Relaxed structures from a DFT study of gaseous Zn(EtCp)2; name: bis(ethylcyclopentadienyl)zinc

They can include metastable forms and fragments. An ion may have rearranged or come apart. Learned potentials proposed many of the starting structures.

The neutral form of Zn(EtCp)2 (14 C, 18 H and 1 Zn atoms, singlet), relaxed in ωB97X-D3(BJ):
33
pbc="F F F"
Zn -0.845 -0.38 0.507
C 0.519 -0.604 1.941
C 1.506 0.428 1.565
C 1.447 1.874 1.985
C 0.118 2.573 1.688
C 2.492 -0.183 0.825
C 2.23 -1.601 0.748
C 1.08 -1.878 1.445
H 0.004 -0.555 2.909
H 2.269 2.417 1.49
H 1.649 1.939 3.07
H 0.134 3.623 2.02
H -0.721 2.077 2.204
H -0.1 2.563 0.607
H 3.341 0.329 0.365
H 2.842 -2.327 0.207
H 0.627 -2.86 1.6
C -2.222 -1.568 -0.86
C -1.404 -0.69 -1.633
C -0.413 -1.099 -2.694
C 0.884 -0.289 -2.669
C -1.731 0.648 -1.239
C -2.747 0.585 -0.235
C -3.047 -0.785 -0.001
H -2.208 -2.657 -0.922
H -0.185 -2.17 -2.565
H -0.892 -1.004 -3.684
H 1.387 -0.384 -1.693
H 0.693 0.782 -2.846
H 1.581 -0.633 -3.449
H -1.303 1.559 -1.657
H -3.21 1.44 0.259
H -3.778 -1.168 0.712

The cation of Zn(EtCp)2 (14 C, 18 H and 1 Zn atoms, charge +1, doublet), relaxed in ωB97X-D3(BJ):
33
pbc="F F F"
Zn -0.973 -0.427 0.563
C 0.529 -0.591 1.941
C 1.608 0.07 1.237
C 1.871 1.532 1.162
C 0.776 2.436 1.718
C 2.434 -0.955 0.637
C 1.959 -2.196 1.009
C 0.821 -2.009 1.85
H 0.042 -0.146 2.816
H 2.104 1.779 0.11
H 2.826 1.701 1.697
H 1.068 3.491 1.62
H 0.591 2.243 2.785
H -0.173 2.306 1.172
H 3.292 -0.755 -0.008
H 2.37 -3.163 0.714
H 0.263 -2.801 2.357
C -2.164 -1.5 -0.933
C -1.557 -0.364 -1.559
C -0.633 -0.386 -2.749
C 0.647 0.429 -2.554
C -2.049 0.803 -0.882
C -2.965 0.385 0.138
C -3.035 -1.039 0.108
H -2.021 -2.538 -1.236
H -0.382 -1.432 -2.984
H -1.186 -0.001 -3.622
H 1.246 0.017 -1.723
H 0.425 1.484 -2.326
H 1.273 0.409 -3.458
H -1.815 1.836 -1.141
H -3.53 1.043 0.8
H -3.663 -1.664 0.743

The anion of Zn(EtCp)2 (14 C, 18 H and 1 Zn atoms, charge -1, doublet), relaxed in ωB97X-D3(BJ):
33
pbc="F F F"
Zn -0.81 -0.872 1.125
C 1.217 -0.68 2.128
C 1.566 0.675 1.817
C 1.233 1.887 2.651
C -0.11 2.537 2.295
C 2.238 0.666 0.585
C 2.333 -0.676 0.121
C 1.728 -1.514 1.065
H 0.914 -1.033 3.118
H 2.037 2.636 2.535
H 1.225 1.608 3.721
H -0.307 3.434 2.909
H -0.941 1.829 2.449
H -0.13 2.832 1.233
H 2.594 1.554 0.053
H 2.777 -0.995 -0.826
H 1.674 -2.606 1.031
C -2.735 -1.071 -1.469
C -1.336 -0.97 -1.465
C -0.364 -1.888 -2.165
C 0.411 -1.197 -3.295
C -0.993 0.226 -0.734
C -2.23 0.851 -0.334
C -3.285 0.045 -0.777
H -3.303 -1.898 -1.908
H 0.363 -2.298 -1.444
H -0.923 -2.749 -2.573
H 1.011 -0.365 -2.895
H -0.281 -0.781 -4.046
H 1.097 -1.897 -3.804
H -0.007 0.702 -0.732
H -2.317 1.79 0.216
H -4.347 0.217 -0.583
